Relaxed structures from a DFT study of these cases:
- 1-hexyne adsorbed on bare Ru(0001)
- the reaction BuCCH → C6H9* + H* (by C-H scission; BuCCH = 1-hexyne) on bare Ru(0001)

They can include metastable forms and reference structures, such as a clean host or a free molecule. Learned potentials proposed many of the starting structures, and made any amorphous part.

A slab (C6H10Ru64), relaxed in r2SCAN+rVV10 with the first 32 atoms held:
80
Lattice="10.788 0 0 -5.394 9.3427 0 0 0 27.5" pbc="T T F"
Ru 0 1.557 6
Ru 2.697 1.557 6
Ru 5.394 1.557 6
Ru 8.091 1.557 6
Ru -1.348 3.893 6
Ru 1.348 3.893 6
Ru 4.045 3.893 6
Ru 6.743 3.893 6
Ru -2.697 6.228 6
Ru 0 6.228 6
Ru 2.697 6.228 6
Ru 5.394 6.228 6
Ru -4.045 8.564 6
Ru -1.348 8.564 6
Ru 1.348 8.564 6
Ru 4.045 8.564 6
Ru 1.348 0.779 8.126
Ru 4.045 0.779 8.126
Ru 6.743 0.779 8.126
Ru 9.44 0.779 8.126
Ru 0 3.114 8.126
Ru 2.697 3.114 8.126
Ru 5.394 3.114 8.126
Ru 8.091 3.114 8.126
Ru -1.348 5.45 8.126
Ru 1.348 5.45 8.126
Ru 4.045 5.45 8.126
Ru 6.743 5.45 8.126
Ru -2.697 7.786 8.126
Ru 0 7.786 8.126
Ru 2.697 7.786 8.126
Ru 5.394 7.786 8.126
Ru 0.003 1.558 10.226
Ru 1.357 3.899 10.248
Ru 6.744 3.892 10.24
Ru 0.002 6.229 10.249
Ru 4.044 8.548 10.238
Ru -1.352 8.568 10.247
Ru 1.35 8.565 10.249
Ru 2.686 1.555 10.264
Ru 5.393 1.562 10.256
Ru 8.09 1.558 10.253
Ru -1.347 3.894 10.257
Ru 4.053 3.893 10.256
Ru -2.702 6.228 10.254
Ru 2.692 6.232 10.256
Ru 5.398 6.222 10.254
Ru -4.049 8.577 10.263
Ru 4.024 0.778 12.302
Ru 6.723 0.77 12.307
Ru 2.736 3.136 12.3
Ru 5.401 3.111 12.3
Ru 1.342 5.446 12.304
Ru 6.752 5.446 12.301
Ru -1.349 5.48 12.3
Ru 4.042 5.455 12.301
Ru 5.394 7.743 12.297
Ru -2.706 7.806 12.302
Ru -0.009 7.79 12.294
Ru 2.699 7.792 12.301
Ru 9.386 0.728 12.354
Ru 1.37 0.768 12.365
Ru 8.148 3.084 12.354
Ru 0.012 3.201 12.385
C -0.066 1.599 13.777
C 9.471 2.268 13.908
H 0.467 1.29 14.685
H 7.126 1.239 14.869
H 3.765 9.09 15.096
H 8.259 3.452 15.226
C 8.82 2.513 15.255
H 1.485 8.139 15.402
C 7.875 1.379 15.669
C 8.552 0.049 15.959
H -1.18 2.634 16.009
C 2.151 8.29 16.258
H 7.31 1.705 16.549
H 2.645 7.338 16.462
H 9.246 0.17 16.799
H 1.529 8.543 17.12

A slab (C6H10Ru64), relaxed in r2SCAN+rVV10 with the first 32 atoms held:
80
Lattice="10.788 0 0 -5.394 9.3427 0 0 0 27.5" pbc="T T F"
Ru 0 1.557 6
Ru 2.697 1.557 6
Ru 5.394 1.557 6
Ru 8.091 1.557 6
Ru -1.348 3.893 6
Ru 1.348 3.893 6
Ru 4.045 3.893 6
Ru 6.743 3.893 6
Ru -2.697 6.228 6
Ru 0 6.228 6
Ru 2.697 6.228 6
Ru 5.394 6.228 6
Ru -4.045 8.564 6
Ru -1.348 8.564 6
Ru 1.348 8.564 6
Ru 4.045 8.564 6
Ru 1.348 0.779 8.126
Ru 4.045 0.779 8.126
Ru 6.743 0.779 8.126
Ru 9.44 0.779 8.126
Ru 0 3.114 8.126
Ru 2.697 3.114 8.126
Ru 5.394 3.114 8.126
Ru 8.091 3.114 8.126
Ru -1.348 5.45 8.126
Ru 1.348 5.45 8.126
Ru 4.045 5.45 8.126
Ru 6.743 5.45 8.126
Ru -2.697 7.786 8.126
Ru 0 7.786 8.126
Ru 2.697 7.786 8.126
Ru 5.394 7.786 8.126
Ru 0 1.561 10.225
Ru 2.707 1.566 10.241
Ru 8.078 1.567 10.241
Ru -0.003 6.229 10.246
Ru 5.393 6.232 10.239
Ru 1.345 8.569 10.248
Ru 5.391 1.555 10.255
Ru -1.343 3.889 10.265
Ru 1.338 3.888 10.264
Ru 4.047 3.904 10.255
Ru 6.736 3.903 10.257
Ru -2.702 6.228 10.257
Ru 2.699 6.228 10.253
Ru -4.05 8.569 10.256
Ru -1.351 8.57 10.251
Ru 4.043 8.568 10.26
Ru 4.033 0.792 12.299
Ru 6.751 0.781 12.302
Ru 2.731 3.142 12.298
Ru 5.389 3.11 12.3
Ru 8.053 3.142 12.298
Ru -1.332 5.431 12.299
Ru 1.332 5.441 12.303
Ru 4.042 5.469 12.3
Ru 6.737 5.454 12.303
Ru -2.681 7.782 12.314
Ru 0.005 7.783 12.291
Ru 2.666 7.774 12.301
Ru 1.432 0.762 12.374
Ru 9.351 0.755 12.38
Ru -0.007 3.144 12.364
Ru 5.379 7.859 12.36
C 0.01 1.467 13.769
C -0.009 0.042 13.9
H -2.819 7.918 14.436
H 0.001 2.083 14.677
H 6.432 6.037 15.083
H 4.992 7.719 15.214
C 5.363 8.746 15.276
H -2.684 5.602 15.415
C -3.054 7.732 15.512
C -3.484 6.289 15.699
H 1.766 0.431 15.88
H 4.633 9.301 15.877
H -2.098 7.908 16.013
C -4.062 8.774 15.982
H 7.039 6.092 16.742
H -4.236 8.613 17.053

A slab (C6H10Ru64), relaxed in r2SCAN+rVV10 with the first 32 atoms held:
80
Lattice="10.788 0 0 -5.394 9.3427 0 0 0 27.5" pbc="T T F"
Ru 0 1.557 6
Ru 2.697 1.557 6
Ru 5.394 1.557 6
Ru 8.091 1.557 6
Ru -1.348 3.893 6
Ru 1.348 3.893 6
Ru 4.045 3.893 6
Ru 6.743 3.893 6
Ru -2.697 6.228 6
Ru 0 6.228 6
Ru 2.697 6.228 6
Ru 5.394 6.228 6
Ru -4.045 8.564 6
Ru -1.348 8.564 6
Ru 1.348 8.564 6
Ru 4.045 8.564 6
Ru 1.348 0.779 8.126
Ru 4.045 0.779 8.126
Ru 6.743 0.779 8.126
Ru 9.44 0.779 8.126
Ru 0 3.114 8.126
Ru 2.697 3.114 8.126
Ru 5.394 3.114 8.126
Ru 8.091 3.114 8.126
Ru -1.348 5.45 8.126
Ru 1.348 5.45 8.126
Ru 4.045 5.45 8.126
Ru 6.743 5.45 8.126
Ru -2.697 7.786 8.126
Ru 0 7.786 8.126
Ru 2.697 7.786 8.126
Ru 5.394 7.786 8.126
Ru -0.016 1.567 10.237
Ru 5.39 1.557 10.238
Ru -2.699 6.218 10.243
Ru 2.696 6.228 10.245
Ru -4.051 8.564 10.226
Ru 2.694 1.555 10.253
Ru 8.08 1.555 10.255
Ru -1.347 3.896 10.257
Ru 1.341 3.892 10.252
Ru 4.047 3.894 10.257
Ru 6.734 3.885 10.257
Ru -0.004 6.226 10.251
Ru 5.392 6.238 10.266
Ru -1.353 8.565 10.26
Ru 1.346 8.57 10.253
Ru 4.053 8.561 10.264
Ru 6.727 0.774 12.301
Ru 9.399 0.799 12.298
Ru -0.015 3.106 12.298
Ru 2.692 3.136 12.318
Ru 5.395 3.111 12.298
Ru 8.092 3.114 12.3
Ru 6.732 5.406 12.298
Ru -1.354 5.461 12.302
Ru 1.343 5.463 12.293
Ru 4.052 5.478 12.3
Ru 0.021 7.771 12.3
Ru 2.708 7.78 12.304
Ru 3.991 0.738 12.358
Ru 1.316 0.844 12.36
Ru -2.639 7.731 12.386
Ru 5.369 7.772 12.364
C -3.98 8.611 13.782
C -2.757 9.341 13.898
H 2.312 2.866 14.295
H -4.506 8.302 14.694
H 4.255 0.638 15.178
C 3.197 0.368 15.26
C 2.704 2.887 15.346
H 3.78 3.077 15.287
H 2.18 4.975 15.562
H 1.359 1.307 15.915
C 2.436 1.513 15.941
H -2.242 8.812 15.887
H 0.901 3.857 16.04
C 1.981 4.019 16.052
H 2.727 1.535 16.997
H 2.304 4.095 17.093

A slab (C6H10Ru64), relaxed in r2SCAN+rVV10 with the first 32 atoms held:
80
Lattice="10.788 0 0 -5.394 9.3427 0 0 0 27.5" pbc="T T F"
Ru 0 1.557 6
Ru 2.697 1.557 6
Ru 5.394 1.557 6
Ru 8.091 1.557 6
Ru -1.348 3.893 6
Ru 1.348 3.893 6
Ru 4.045 3.893 6
Ru 6.743 3.893 6
Ru -2.697 6.228 6
Ru 0 6.228 6
Ru 2.697 6.228 6
Ru 5.394 6.228 6
Ru -4.045 8.564 6
Ru -1.348 8.564 6
Ru 1.348 8.564 6
Ru 4.045 8.564 6
Ru 1.348 0.779 8.126
Ru 4.045 0.779 8.126
Ru 6.743 0.779 8.126
Ru 9.44 0.779 8.126
Ru 0 3.114 8.126
Ru 2.697 3.114 8.126
Ru 5.394 3.114 8.126
Ru 8.091 3.114 8.126
Ru -1.348 5.45 8.126
Ru 1.348 5.45 8.126
Ru 4.045 5.45 8.126
Ru 6.743 5.45 8.126
Ru -2.697 7.786 8.126
Ru 0 7.786 8.126
Ru 2.697 7.786 8.126
Ru 5.394 7.786 8.126
Ru 2.691 1.557 10.249
Ru -1.351 3.877 10.238
Ru 1.342 3.894 10.249
Ru 4.044 3.896 10.248
Ru -2.704 6.228 10.225
Ru -4.058 8.571 10.247
Ru 1.345 8.565 10.24
Ru 0.001 1.56 10.256
Ru 5.394 1.557 10.254
Ru 8.082 1.551 10.255
Ru 6.741 3.905 10.264
Ru -0.005 6.229 10.254
Ru 2.694 6.234 10.256
Ru 5.401 6.226 10.266
Ru -1.355 8.566 10.257
Ru 4.034 8.564 10.256
Ru 1.349 0.772 12.304
Ru 4.038 0.81 12.302
Ru 6.727 0.774 12.301
Ru 9.439 0.784 12.301
Ru -0.01 3.122 12.301
Ru 2.698 3.118 12.294
Ru 5.394 3.135 12.302
Ru 8.084 3.072 12.298
Ru 1.361 5.441 12.307
Ru 4.058 5.449 12.304
Ru 2.686 7.783 12.3
Ru 5.349 7.806 12.3
Ru -1.301 5.395 12.359
Ru 6.714 5.44 12.363
Ru -0.063 7.757 12.355
Ru -2.717 7.876 12.387
C -2.627 6.275 13.775
C -1.378 6.951 13.908
H -3.162 5.966 14.682
H 0.953 5.903 14.871
H -1.105 4.438 15.109
H -0.159 8.128 15.225
C -0.727 7.194 15.255
H 1.157 3.446 15.384
C 0.207 6.052 15.673
C -0.485 4.729 15.966
H -1.516 7.323 16.008
C 0.509 3.612 16.252
H 0.002 2.67 16.469
H 0.776 6.375 16.551
H -1.169 4.858 16.814
H 1.152 3.856 17.101

A slab (C6H10Ru64), relaxed in r2SCAN+rVV10 with the first 32 atoms held:
80
Lattice="10.788 0 0 -5.394 9.3427 0 0 0 27.5" pbc="T T F"
Ru 0 1.557 6
Ru 2.697 1.557 6
Ru 5.394 1.557 6
Ru 8.091 1.557 6
Ru -1.348 3.893 6
Ru 1.348 3.893 6
Ru 4.045 3.893 6
Ru 6.743 3.893 6
Ru -2.697 6.228 6
Ru 0 6.228 6
Ru 2.697 6.228 6
Ru 5.394 6.228 6
Ru -4.045 8.564 6
Ru -1.348 8.564 6
Ru 1.348 8.564 6
Ru 4.045 8.564 6
Ru 1.348 0.779 8.126
Ru 4.045 0.779 8.126
Ru 6.743 0.779 8.126
Ru 9.44 0.779 8.126
Ru 0 3.114 8.126
Ru 2.697 3.114 8.126
Ru 5.394 3.114 8.126
Ru 8.091 3.114 8.126
Ru -1.348 5.45 8.126
Ru 1.348 5.45 8.126
Ru 4.045 5.45 8.126
Ru 6.743 5.45 8.126
Ru -2.697 7.786 8.126
Ru 0 7.786 8.126
Ru 2.697 7.786 8.126
Ru 5.394 7.786 8.126
Ru -0.002 1.558 10.228
Ru -1.362 3.899 10.241
Ru 4.046 3.896 10.235
Ru -0.005 6.227 10.248
Ru -4.048 8.552 10.242
Ru -1.355 8.565 10.248
Ru 1.35 8.566 10.245
Ru 2.69 1.559 10.257
Ru 5.393 1.56 10.257
Ru 8.095 1.557 10.265
Ru 1.343 3.891 10.261
Ru 6.733 3.891 10.255
Ru -2.696 6.231 10.253
Ru 2.696 6.23 10.258
Ru 5.385 6.225 10.256
Ru 4.045 8.573 10.266
Ru 4.064 0.763 12.303
Ru 6.738 0.78 12.298
Ru 5.383 3.11 12.299
Ru 8.043 3.14 12.296
Ru -1.348 5.438 12.303
Ru 4.032 5.44 12.298
Ru 1.339 5.48 12.304
Ru 6.744 5.454 12.299
Ru 5.391 7.736 12.297
Ru -2.707 7.796 12.301
Ru 0 7.79 12.293
Ru 2.69 7.789 12.301
Ru 1.427 0.711 12.37
Ru 9.406 0.768 12.381
Ru 2.646 3.093 12.366
Ru -0.023 3.213 12.377
C 0.113 1.605 13.766
C 1.33 2.325 13.871
H 9.076 0.637 14.448
C 10.033 1.062 14.869
H 1.734 2.562 14.857
H 5.695 8.543 15.013
H 3.65 7.089 15.414
H 9.682 1.896 15.489
H 2.561 8.472 15.502
C 5.308 9.311 15.698
C 3.248 7.853 16.087
H 0.788 0.402 16.196
C 4.374 8.665 16.718
H 2.651 7.347 16.847
H 9.351 0.096 17.373
H 4.972 8.011 17.359
